Relaxed structures from a DFT study of N on O's site in amorphous In-Ga-Zn oxide (In:Ga:Zn = 4:2:3)

They can include metastable forms and reference structures, such as a clean host or a free molecule. Learned potentials proposed many of the starting structures, and made any amorphous part.

A periodic cell (Ga16In32NO95Zn24, charge +1), relaxed in r2SCAN:
168
Lattice="12.8314 0 0 0 12.8314 0 0 0 12.8314" pbc="T T T"
Zn 0.65 1.545 0.105
O 4.803 2.721 0.133
In 6.71 1.708 0.192
Zn 7.32 9.398 0.209
O 0.778 12.356 0.198
O 12.375 4.503 0.392
O 2.159 9.425 0.438
O 5.408 10.182 0.389
O 9.503 12.575 0.434
O 8.57 2.656 0.672
Zn 3.988 8.893 0.692
O 6.283 5.616 0.813
Zn 8.369 6.122 0.835
O 5.605 0.143 0.959
O 1.989 2.337 1.078
In 1.734 4.405 1.145
O 1.997 6.534 1.101
In 3.691 1.125 1.19
O 7.835 7.896 1.266
Zn 5.255 4.103 1.508
O 11.822 7.155 1.497
In 10.288 1.599 1.557
Zn 11.347 9.111 1.68
In 1.553 10.98 1.65
O 7.672 10.646 1.778
O 3.45 11.848 2.065
O 9.094 5.006 2.232
In 11.343 5.024 2.304
Zn 6.376 7.037 2.329
O 4.652 7.865 2.287
In 5.703 11.227 2.253
O 6.489 2.884 2.423
In 9.349 11.643 2.385
O 11.249 12.671 2.369
O 3.615 4.463 2.514
Zn 3.483 6.367 2.473
O 0.318 9.477 2.636
Ga 8.267 3.296 2.743
In 0.789 7.376 2.737
O 11.117 3.021 2.88
O 0.602 5.16 3.016
Zn 8.113 8.928 2.955
O 10 9.643 3.013
O 3.957 1.496 3.301
O 8.831 1.507 3.265
O 1.135 11.967 3.523
Zn 5.885 1.475 3.692
O 6.126 9.635 3.759
Ga 12.289 12.668 3.839
O 7.685 7.092 3.852
O 10.832 6.219 3.98
O 2.592 7.313 4.003
Zn 3.539 3.222 4.075
Ga 9.036 5.859 4.127
O 5.579 12.344 4.082
In 3.329 12.388 4.169
In 4.359 8.569 4.282
O 1.694 2.787 4.436
O 8.642 11.752 4.38
O 8.738 4.019 4.48
Ga 0.79 4.346 4.641
In 0.606 10.082 4.676
O 2.965 10.189 4.774
In 10.566 2.742 4.921
O 0.173 7.901 4.897
Zn 9.985 10.156 4.992
O 11.644 11.298 4.985
Ga 8.292 0.652 5.111
O 12.353 1.151 5.131
O 6.925 2.022 5.297
O 5.319 7.022 5.258
In 6.777 10.898 5.339
O 12.053 4.052 5.547
Ga 1.238 1.589 5.746
In 11.288 7.049 5.85
O 2.344 0.149 5.933
O 4.288 3.487 5.935
Zn 5.039 5.287 5.945
O 9.815 1.132 6.036
In 1.799 7.173 6.04
O 8.233 9.377 6.006
O 1.692 5.128 6.093
O 9.195 6.587 6.052
In 7.206 7.432 6.102
Zn 7.791 3.644 6.169
Zn 11.233 12.666 6.45
O 5.121 10.427 6.539
O 11.04 9.036 6.589
O 7.361 12.549 6.56
O 6.872 5.268 6.692
Ga 3.261 10.021 6.654
O 1.059 10.287 6.735
Zn 5.647 2.139 6.78
O 3.392 8.177 6.888
O 9.615 3.607 7.012
O 1.275 2.491 7.386
In 2.886 3.938 7.597
In 12.521 4.015 7.569
Zn 9.512 5.473 7.606
Zn 9.394 9.437 7.646
Zn 1.698 12.11 7.612
O 11.489 5.897 7.699
Ga 12.573 9.357 7.684
O 4.62 0.895 7.776
O 0.638 7.761 7.802
O 10.074 11.522 7.799
O 4.331 5.473 7.898
O 12.554 12.709 7.944
Ga 8.374 12.191 8.04
O 6.737 2.929 8.303
Ga 4.315 7.3 8.306
O 6.14 7.702 8.305
O 3.185 10.908 8.276
In 5.305 11.445 8.348
In 9.614 2.506 8.701
O 7.319 10.834 8.674
O 11.737 2.528 8.828
In 6.392 4.99 8.777
O 1.28 4.816 8.873
N 5.247 0.599 9.149
O 8.451 0.851 9.125
Ga 0.267 1.299 9.247
O 8.464 5.231 9.184
Ga 11.44 11.717 9.211
O 2.01 0.467 9.291
In 0.081 6.521 9.319
O 9.054 8.519 9.3
O 11.832 9.895 9.279
Ga 6.812 1.6 9.726
O 3.524 3.017 9.709
O 3.238 7.647 9.744
In 6.966 9.094 9.841
Ga 3.612 1.189 9.874
Zn 3.235 9.573 9.856
O 5.093 10.3 10.247
Zn 1.824 3.822 10.458
In 9.018 6.648 10.53
O 12.495 12.716 10.5
O 11.729 5.307 10.571
O 1.612 10.199 10.59
O 9.836 2.812 10.745
O 5.477 5.229 10.659
O 10.198 11.648 10.677
O 0.695 2.349 10.91
In 10.186 9.553 10.915
In 1.656 12.122 11.093
O 6.993 2.845 11.158
O 7.191 7.499 11.249
O 6.841 0.221 11.349
O 0.662 7.406 11.251
In 11.718 3.352 11.381
Zn 4.455 3.784 11.379
O 8.111 10.126 11.479
O 3.531 0.22 11.618
O 10.428 7.668 11.633
Zn 8.48 12.064 11.587
In 2.635 6.813 11.7
Ga 8.572 3.556 11.803
In 5.261 11.738 11.836
O 2.644 4.719 11.946
Ga 5.885 6.445 11.976
Zn 0.63 9.309 11.973
O 9.07 5.253 12.134
O 4.433 7.463 12.325
In 11.938 6.447 12.357
In 11.456 12.235 12.405
O 11.7 10.04 12.69
O 11.59 1.617 12.756

A periodic cell (Ga16In32NO95Zn24, charge +1), relaxed in HSE06:
168
Lattice="12.8314 0 0 0 12.8314 0 0 0 12.8314" pbc="T T T"
Zn 0.648 1.523 0.139
In 6.707 1.69 0.137
O 4.824 2.722 0.132
Zn 7.313 9.394 0.217
O 0.773 12.342 0.2
O 12.364 4.51 0.42
O 5.4 10.202 0.396
O 9.518 12.556 0.438
O 2.163 9.45 0.453
O 8.547 2.627 0.637
Zn 3.989 8.894 0.685
O 6.274 5.632 0.815
Zn 8.347 6.088 0.852
O 5.6 0.16 0.957
O 2.006 2.345 1.064
In 1.736 4.409 1.146
O 1.971 6.529 1.102
In 3.712 1.155 1.227
O 7.84 7.888 1.271
Zn 5.27 4.103 1.51
O 11.82 7.148 1.495
In 10.26 1.588 1.561
Zn 11.361 9.109 1.684
In 1.562 10.987 1.661
O 7.671 10.654 1.776
O 3.443 11.88 2.074
O 9.094 4.986 2.246
In 5.716 11.243 2.249
In 11.341 5.016 2.318
Zn 6.377 7.048 2.331
O 4.651 7.867 2.292
In 9.348 11.635 2.386
O 11.225 12.679 2.397
O 6.49 2.926 2.466
O 3.612 4.479 2.491
Zn 3.457 6.385 2.462
O 0.332 9.464 2.646
In 0.778 7.367 2.745
Ga 8.265 3.294 2.777
O 11.086 3.017 2.877
Zn 8.124 8.925 2.946
O 0.593 5.163 3.021
O 10.001 9.65 3.007
O 8.805 1.501 3.245
O 3.969 1.504 3.319
O 1.125 11.945 3.523
Zn 5.903 1.482 3.695
O 6.118 9.65 3.756
Ga 12.286 12.655 3.846
O 7.697 7.081 3.856
O 10.837 6.202 3.993
O 2.583 7.336 4.002
Zn 3.535 3.243 4.057
Ga 9.044 5.848 4.144
O 5.579 12.343 4.07
In 3.344 12.387 4.169
In 4.362 8.576 4.266
O 1.691 2.803 4.407
O 8.636 11.75 4.368
O 8.761 4.012 4.505
Ga 0.794 4.356 4.646
In 0.608 10.076 4.675
O 2.987 10.191 4.78
In 10.583 2.742 4.917
O 0.167 7.896 4.907
Zn 9.984 10.161 4.989
O 11.65 11.288 4.992
Ga 8.3 0.647 5.11
O 12.374 1.142 5.126
O 6.937 2.014 5.309
O 5.329 7.065 5.272
In 6.774 10.898 5.336
O 12.066 4.031 5.553
Ga 1.256 1.601 5.717
O 2.34 0.147 5.907
O 4.283 3.529 5.913
In 11.292 7.036 5.86
O 9.836 1.134 5.998
Zn 5.052 5.321 5.955
In 1.796 7.195 6.04
O 8.224 9.373 6.009
O 1.703 5.159 6.071
O 9.206 6.581 6.059
In 7.223 7.432 6.086
Zn 7.802 3.638 6.196
O 7.385 12.53 6.546
Zn 11.248 12.669 6.455
O 11.037 9.015 6.59
O 5.135 10.458 6.556
O 6.88 5.287 6.692
Ga 3.288 10.022 6.65
O 1.052 10.27 6.723
Zn 5.617 2.18 6.755
O 3.38 8.181 6.904
O 9.608 3.592 7.055
O 1.317 2.528 7.331
In 2.887 3.966 7.57
In 12.544 3.997 7.565
Zn 9.523 5.463 7.623
Zn 9.399 9.428 7.647
Zn 1.693 12.11 7.597
O 11.505 5.87 7.697
Ga 12.571 9.343 7.675
O 4.597 0.948 7.769
O 0.626 7.747 7.808
O 10.069 11.524 7.803
O 4.334 5.48 7.905
Ga 8.37 12.186 8.039
O 12.549 12.686 7.963
O 6.7 2.958 8.281
Ga 4.315 7.307 8.313
O 6.128 7.72 8.325
O 3.183 10.91 8.263
In 5.304 11.44 8.373
In 9.665 2.474 8.715
O 7.312 10.85 8.697
O 11.763 2.486 8.774
In 6.393 5.006 8.775
O 1.288 4.811 8.856
N 5.231 0.611 9.083
O 8.44 0.87 9.093
O 8.441 5.29 9.185
Ga 11.437 11.691 9.212
O 1.989 0.471 9.294
Ga 0.243 1.265 9.291
In 0.086 6.502 9.318
O 9.039 8.532 9.312
O 11.826 9.879 9.267
Ga 6.796 1.614 9.669
O 3.515 3.004 9.727
O 3.244 7.648 9.753
In 6.964 9.104 9.84
Zn 3.224 9.576 9.847
Ga 3.606 1.179 9.852
O 5.089 10.306 10.252
Zn 1.81 3.8 10.442
O 12.491 12.691 10.517
O 11.811 5.279 10.604
In 8.969 6.673 10.556
O 1.62 10.213 10.606
O 9.875 2.847 10.737
O 5.493 5.219 10.666
O 10.203 11.63 10.679
O 0.665 2.343 10.923
In 10.185 9.541 10.915
O 7.012 2.815 11.119
In 1.659 12.124 11.1
O 0.669 7.405 11.25
O 6.831 0.192 11.338
O 7.158 7.524 11.264
Zn 4.435 3.786 11.372
In 11.728 3.358 11.45
O 8.125 10.104 11.488
O 3.537 0.2 11.577
O 10.452 7.646 11.586
Zn 8.476 12.039 11.599
In 2.627 6.797 11.684
Ga 8.572 3.542 11.783
In 5.249 11.739 11.838
O 2.62 4.718 11.937
Ga 5.869 6.446 11.977
Zn 0.643 9.31 11.98
O 9.024 5.249 12.122
O 4.404 7.437 12.341
In 11.955 6.454 12.36
In 11.453 12.221 12.406
O 11.697 10.036 12.688
O 11.585 1.607 12.787

A periodic cell (Ga16In32NO95Zn24, net moment 1 μB), relaxed in r2SCAN:
168
Lattice="12.8314 0 0 0 12.8314 0 0 0 12.8314" pbc="T T T"
O 4.817 2.693 0.111
In 6.734 1.699 0.248
Zn 7.302 9.432 0.196
O 5.441 10.284 0.328
O 0.738 12.315 0.284
O 12.402 4.499 0.406
O 2.181 9.353 0.453
O 9.581 12.542 0.46
Zn 0.576 1.44 0.561
Zn 4.059 8.946 0.605
O 8.587 2.68 0.708
O 6.292 5.624 0.76
Zn 8.376 6.128 0.796
O 1.989 6.511 1.037
O 2.028 2.335 1.138
In 1.753 4.393 1.105
In 3.74 1.054 1.214
O 7.84 7.904 1.22
Zn 5.248 4.118 1.458
O 11.82 7.151 1.463
O 5.823 0.446 1.584
In 10.268 1.591 1.587
Zn 11.366 9.113 1.657
In 1.639 10.937 1.655
O 7.695 10.637 1.769
O 9.121 5.047 2.215
O 4.677 7.883 2.225
O 3.531 11.744 2.163
In 11.347 5.038 2.3
Zn 6.392 7.027 2.284
In 5.732 11.252 2.265
Zn 3.492 6.395 2.392
In 9.375 11.621 2.395
O 11.248 12.694 2.422
O 6.474 3.088 2.53
O 3.6 4.487 2.462
O 0.33 9.47 2.618
Ga 8.264 3.354 2.748
In 0.799 7.377 2.696
O 11.159 3.027 2.87
Zn 8.109 8.925 2.931
O 0.6 5.182 2.996
O 10.017 9.627 3.005
O 3.907 1.471 3.34
O 8.833 1.558 3.269
Zn 5.904 1.399 3.5
O 1.144 11.948 3.504
O 6.158 9.625 3.741
O 7.686 7.1 3.825
O 2.604 7.337 3.943
Ga 12.311 12.652 3.866
Zn 3.531 3.225 4.019
O 10.845 6.247 3.98
Ga 9.049 5.891 4.121
In 4.38 8.573 4.221
O 5.553 12.294 4.196
In 3.362 12.377 4.225
O 1.674 2.802 4.415
O 8.63 11.754 4.368
O 8.784 4.05 4.475
Ga 0.762 4.353 4.613
In 0.619 10.076 4.662
O 2.985 10.166 4.795
In 10.565 2.718 4.901
O 0.166 7.899 4.87
Zn 9.994 10.136 4.983
O 11.648 11.285 4.998
Ga 8.269 0.648 5.103
O 12.343 1.158 5.134
O 6.897 1.99 5.24
O 5.327 7.028 5.223
In 6.781 10.892 5.347
O 12.031 4.063 5.542
Ga 1.233 1.6 5.726
O 2.23 0.093 5.908
O 4.276 3.507 5.878
Zn 5.064 5.282 5.883
In 11.301 7.025 5.87
O 9.812 1.104 6.002
O 1.685 5.172 6.021
O 9.181 6.598 6.044
In 1.804 7.211 5.991
O 8.24 9.384 5.997
Zn 7.749 3.591 6.083
In 7.192 7.442 6.11
Zn 11.226 12.665 6.462
O 11.021 9.022 6.57
Ga 3.336 10.008 6.646
O 5.186 10.364 6.592
O 7.371 12.552 6.584
Zn 5.572 2.026 6.669
O 6.879 5.22 6.672
O 1.029 10.253 6.721
O 3.389 8.169 6.876
O 9.525 3.545 7.017
O 1.299 2.511 7.353
O 4.439 0.708 7.458
In 2.865 4.043 7.494
In 12.503 3.996 7.565
Zn 9.44 5.42 7.552
Zn 9.391 9.453 7.627
Zn 1.645 12.042 7.602
O 11.426 5.858 7.713
O 0.577 7.722 7.745
Ga 12.549 9.34 7.656
O 4.35 5.518 7.839
O 10.081 11.527 7.828
O 12.56 12.681 7.949
Ga 8.389 12.219 8.07
O 6.17 7.706 8.231
O 3.176 10.919 8.232
O 6.495 2.825 8.312
Ga 4.34 7.324 8.28
In 5.302 11.594 8.288
O 11.712 2.452 8.717
In 6.338 4.905 8.737
O 7.297 10.913 8.727
In 9.613 2.531 8.763
O 1.27 4.851 8.801
Ga 3.701 1.293 9.075
O 8.404 0.885 9.164
Ga 0.278 1.291 9.234
O 8.432 5.123 9.168
O 9.042 8.499 9.249
Ga 11.481 11.703 9.233
O 2.053 0.48 9.278
In 0.052 6.514 9.302
O 11.855 9.873 9.274
O 3.542 3.085 9.45
O 3.236 7.663 9.705
N 5.248 0.43 9.762
Ga 6.754 1.6 9.754
In 6.962 9.098 9.78
Zn 3.188 9.598 9.806
O 5.085 10.21 10.128
Zn 1.857 3.796 10.343
In 8.985 6.609 10.464
O 12.544 12.709 10.515
O 5.454 5.156 10.633
O 11.818 5.243 10.586
O 1.684 10.361 10.652
O 10.228 11.623 10.684
O 0.714 2.359 10.797
O 9.924 2.786 10.801
In 10.21 9.509 10.879
O 7.056 2.785 11.179
O 0.678 7.438 11.208
O 7.165 7.454 11.151
In 1.761 12.31 11.178
Zn 4.426 3.69 11.325
In 11.814 3.309 11.456
O 10.47 7.596 11.5
O 8.162 10.046 11.454
In 5.212 11.713 11.602
O 6.91 0.09 11.723
In 2.643 6.799 11.656
Zn 8.528 11.967 11.678
Ga 8.62 3.526 11.82
O 2.651 4.684 11.866
Ga 5.878 6.41 11.916
Zn 0.686 9.359 11.933
O 9.061 5.248 12.098
O 3.519 12.809 12.182
In 11.977 6.444 12.33
O 4.441 7.451 12.286
In 11.499 12.197 12.392
O 11.708 9.989 12.656
O 11.636 1.596 12.825

A periodic cell (Ga16In32NO95Zn24, net moment 1 μB), relaxed in HSE06:
168
Lattice="12.8314 0 0 0 12.8314 0 0 0 12.8314" pbc="T T T"
O 11.634 1.593 0.018
O 4.84 2.695 0.098
In 6.733 1.672 0.198
Zn 7.298 9.423 0.205
O 5.432 10.281 0.344
O 0.734 12.301 0.296
O 12.395 4.506 0.426
O 2.18 9.367 0.469
O 9.601 12.527 0.466
Zn 0.564 1.409 0.624
Zn 4.054 8.933 0.613
O 8.563 2.66 0.68
O 6.283 5.634 0.76
Zn 8.354 6.094 0.819
O 1.963 6.501 1.038
O 2.031 2.339 1.115
In 1.753 4.393 1.1
In 3.75 1.068 1.208
O 7.843 7.894 1.231
Zn 5.262 4.109 1.457
O 11.817 7.141 1.459
O 5.824 0.465 1.574
In 10.243 1.585 1.584
Zn 11.375 9.106 1.661
In 1.644 10.932 1.669
O 7.691 10.649 1.768
O 9.122 5.024 2.231
O 4.672 7.871 2.236
O 3.526 11.756 2.164
In 11.344 5.032 2.312
Zn 6.391 7.03 2.291
In 5.739 11.269 2.261
O 3.596 4.492 2.438
Zn 3.463 6.4 2.39
In 9.374 11.616 2.395
O 11.226 12.708 2.446
O 6.467 3.134 2.589
O 0.338 9.449 2.631
In 0.788 7.364 2.705
Ga 8.257 3.35 2.779
O 11.142 3.021 2.859
Zn 8.109 8.925 2.927
O 0.589 5.184 3.003
O 10.013 9.635 2.998
O 8.812 1.557 3.248
O 3.91 1.468 3.329
Zn 5.911 1.409 3.49
O 1.13 11.921 3.504
O 6.149 9.636 3.737
O 7.694 7.087 3.834
O 2.591 7.353 3.945
Ga 12.304 12.636 3.873
Zn 3.529 3.228 3.997
O 10.845 6.228 3.993
Ga 9.052 5.878 4.141
In 4.38 8.574 4.208
O 5.553 12.293 4.182
In 3.374 12.376 4.213
O 1.672 2.813 4.391
O 8.624 11.758 4.354
O 8.809 4.037 4.499
Ga 0.77 4.361 4.617
In 0.615 10.066 4.662
O 3.003 10.164 4.796
In 10.587 2.715 4.882
O 0.159 7.893 4.885
Zn 9.986 10.142 4.977
O 11.647 11.275 5.005
Ga 8.277 0.645 5.104
O 12.365 1.144 5.131
O 5.33 7.062 5.237
O 6.907 1.98 5.251
In 6.777 10.895 5.34
O 12.048 4.035 5.545
Ga 1.251 1.607 5.702
O 2.241 0.097 5.882
O 4.269 3.53 5.862
Zn 5.075 5.301 5.887
In 11.297 7.016 5.875
O 9.833 1.115 5.966
O 1.7 5.194 6.005
In 1.799 7.226 5.995
O 8.232 9.383 5.997
Zn 7.763 3.582 6.111
O 9.186 6.594 6.053
In 7.201 7.441 6.102
Zn 11.238 12.67 6.468
Zn 5.543 2.049 6.649
O 11.017 9.004 6.573
Ga 3.366 10.008 6.637
O 5.199 10.395 6.603
O 7.4 12.534 6.569
O 6.883 5.233 6.664
O 1.014 10.243 6.708
O 3.376 8.175 6.886
O 9.515 3.539 7.068
O 1.338 2.536 7.31
O 4.452 0.713 7.479
In 2.871 4.062 7.478
In 12.525 3.978 7.557
Zn 9.453 5.417 7.574
Ga 12.546 9.329 7.649
Zn 9.395 9.441 7.625
Zn 1.645 12.039 7.576
O 11.446 5.836 7.702
O 4.354 5.527 7.841
O 0.573 7.716 7.759
O 10.079 11.536 7.835
O 12.565 12.66 7.967
Ga 8.384 12.211 8.07
O 6.162 7.73 8.234
O 3.172 10.918 8.215
O 6.471 2.864 8.282
Ga 4.342 7.333 8.278
In 5.29 11.605 8.305
O 11.739 2.412 8.665
In 6.341 4.933 8.727
O 7.277 10.938 8.747
In 9.668 2.489 8.768
O 1.27 4.853 8.777
O 8.396 0.903 9.127
Ga 3.686 1.305 9.072
O 8.399 5.211 9.169
Ga 11.482 11.684 9.238
O 2.049 0.483 9.294
Ga 0.269 1.262 9.265
In 0.05 6.498 9.298
O 9.024 8.524 9.262
O 11.85 9.863 9.263
O 3.527 3.092 9.442
Ga 6.749 1.638 9.69
O 3.255 7.668 9.713
N 5.251 0.46 9.75
In 6.955 9.118 9.777
Zn 3.181 9.604 9.796
O 5.079 10.234 10.135
Zn 1.838 3.794 10.323
In 8.935 6.647 10.495
O 12.547 12.692 10.53
O 5.475 5.153 10.634
O 11.892 5.224 10.614
O 1.7 10.373 10.673
O 10.238 11.611 10.691
O 0.689 2.366 10.788
O 9.955 2.828 10.787
In 10.212 9.503 10.88
O 7.08 2.757 11.147
O 0.685 7.434 11.206
O 7.125 7.49 11.165
In 1.766 12.31 11.194
Zn 4.412 3.7 11.312
In 11.826 3.311 11.505
O 10.495 7.58 11.452
O 8.178 10.026 11.466
In 2.634 6.786 11.64
In 5.201 11.7 11.623
O 6.895 0.044 11.733
Zn 8.527 11.94 11.702
Ga 8.622 3.522 11.804
O 2.635 4.684 11.852
Ga 5.862 6.412 11.918
Zn 0.698 9.356 11.94
O 9.018 5.251 12.088
O 3.524 12.812 12.182
In 11.989 6.448 12.329
O 4.411 7.423 12.304
In 11.502 12.185 12.394
O 11.707 9.986 12.654

A periodic cell (Ga16In32NO95Zn24, charge -1), relaxed in r2SCAN:
168
Lattice="12.8314 0 0 0 12.8314 0 0 0 12.8314" pbc="T T T"
Zn 0.652 1.544 0.147
In 6.733 1.635 0.22
O 4.848 2.673 0.163
Zn 7.302 9.459 0.182
O 0.76 12.338 0.22
O 5.458 10.341 0.261
O 12.386 4.503 0.361
O 2.208 9.385 0.396
O 9.601 12.538 0.452
Zn 4.091 8.998 0.558
O 8.543 2.661 0.715
O 6.298 5.626 0.778
Zn 8.391 6.149 0.792
O 2.002 2.325 1.093
In 1.74 4.391 1.081
O 1.961 6.539 1.052
In 3.713 1.054 1.193
O 7.829 7.921 1.21
In 10.303 1.602 1.549
Zn 5.274 4.107 1.474
O 11.837 7.142 1.485
O 5.822 0.456 1.607
In 1.627 10.95 1.61
Zn 11.393 9.105 1.655
O 7.707 10.657 1.75
O 3.533 11.711 2.15
O 9.13 5.046 2.207
O 4.674 7.9 2.198
In 5.731 11.266 2.227
In 11.359 5.029 2.285
Zn 6.394 7.035 2.279
O 3.576 4.496 2.378
Zn 3.497 6.404 2.351
In 9.384 11.635 2.394
O 11.249 12.694 2.413
O 6.464 3.121 2.615
O 0.365 9.449 2.617
Ga 8.262 3.348 2.744
In 0.803 7.345 2.736
O 11.174 3.023 2.847
Zn 8.116 8.933 2.911
O 0.611 5.135 3.014
O 10.025 9.631 2.993
O 3.873 1.458 3.309
O 8.875 1.575 3.285
Zn 5.874 1.411 3.506
O 1.152 11.926 3.478
O 6.166 9.645 3.69
O 7.697 7.099 3.814
Ga 12.327 12.637 3.842
Zn 3.513 3.248 3.927
O 10.86 6.247 3.97
O 2.644 7.283 3.967
Ga 9.062 5.889 4.106
In 4.38 8.602 4.179
O 5.531 12.297 4.198
In 3.342 12.37 4.196
O 8.618 11.766 4.362
O 1.704 2.752 4.514
O 8.791 4.053 4.472
Ga 0.747 4.284 4.63
In 0.646 10.06 4.665
O 2.978 10.136 4.796
In 10.547 2.675 4.865
O 0.207 7.87 4.883
Zn 10.013 10.106 4.978
O 11.663 11.256 4.974
Ga 8.248 0.639 5.132
O 12.345 1.123 5.123
O 6.891 1.979 5.264
O 5.374 7.185 5.282
In 6.785 10.882 5.31
O 11.996 4.023 5.529
O 4.353 3.747 5.592
Ga 1.235 1.521 5.791
Zn 5.088 5.427 5.827
In 11.326 7.003 5.867
O 2.201 12.815 5.904
O 9.803 1.079 6.016
O 9.207 6.593 6.036
In 1.836 7.123 6.007
O 8.273 9.391 5.978
Zn 7.752 3.613 6.08
O 1.634 5.087 6.082
In 7.246 7.461 6.138
Zn 11.23 12.637 6.437
Zn 5.495 2.236 6.579
O 11.035 8.998 6.576
Ga 3.326 9.961 6.647
O 5.188 10.335 6.556
O 7.344 12.511 6.599
O 6.897 5.253 6.677
O 1.04 10.221 6.738
O 3.371 8.13 6.929
O 9.536 3.528 7.008
O 3.8 1.862 7.296
O 1.106 2.403 7.431
In 2.938 3.842 7.419
Zn 9.452 5.407 7.544
In 12.471 3.969 7.564
Zn 9.399 9.454 7.649
Zn 1.644 12.002 7.638
O 11.439 5.842 7.699
O 0.593 7.682 7.745
Ga 12.562 9.299 7.666
O 4.338 5.439 7.835
O 10.104 11.504 7.812
O 12.551 12.683 7.931
Ga 8.406 12.179 8.058
O 3.218 10.902 8.219
O 6.559 2.816 8.284
Ga 4.333 7.242 8.305
O 6.168 7.645 8.272
In 5.397 11.416 8.318
In 6.347 4.891 8.741
O 7.419 10.752 8.66
In 9.538 2.53 8.764
O 1.285 4.753 8.816
O 11.672 2.521 8.887
Ga 3.732 1.315 9.044
O 8.393 0.829 9.155
Ga 0.31 1.322 9.174
O 8.457 5.093 9.165
Ga 11.5 11.698 9.226
O 2.068 0.467 9.258
In 0.117 6.447 9.293
O 9.115 8.423 9.255
O 11.871 9.86 9.276
N 5.228 0.298 9.552
Ga 6.702 1.51 9.698
O 3.587 3.023 9.737
O 3.229 7.614 9.723
In 7.019 9.005 9.81
Zn 3.224 9.55 9.795
O 5.139 10.123 10.113
Zn 1.902 3.768 10.395
In 9.069 6.547 10.476
O 12.565 12.711 10.482
O 5.485 5.158 10.649
O 11.706 5.302 10.554
O 1.696 10.325 10.584
O 10.255 11.599 10.68
O 9.819 2.764 10.801
O 0.716 2.339 10.877
In 10.243 9.481 10.89
O 6.977 2.732 11.139
In 1.788 12.271 11.122
O 0.682 7.418 11.198
O 7.233 7.401 11.175
In 11.736 3.322 11.325
Zn 4.499 3.648 11.36
O 8.198 10.021 11.441
In 5.21 11.777 11.477
O 10.416 7.6 11.645
O 6.95 0.069 11.688
In 2.657 6.802 11.691
Zn 8.559 11.945 11.672
Ga 8.524 3.504 11.816
O 2.647 4.713 11.916
Ga 5.901 6.405 11.925
Zn 0.702 9.354 11.898
O 9.02 5.203 12.111
O 3.517 12.811 12.165
In 11.993 6.45 12.338
O 4.472 7.469 12.28
In 11.523 12.212 12.377
O 11.605 1.616 12.745
O 11.748 9.988 12.655
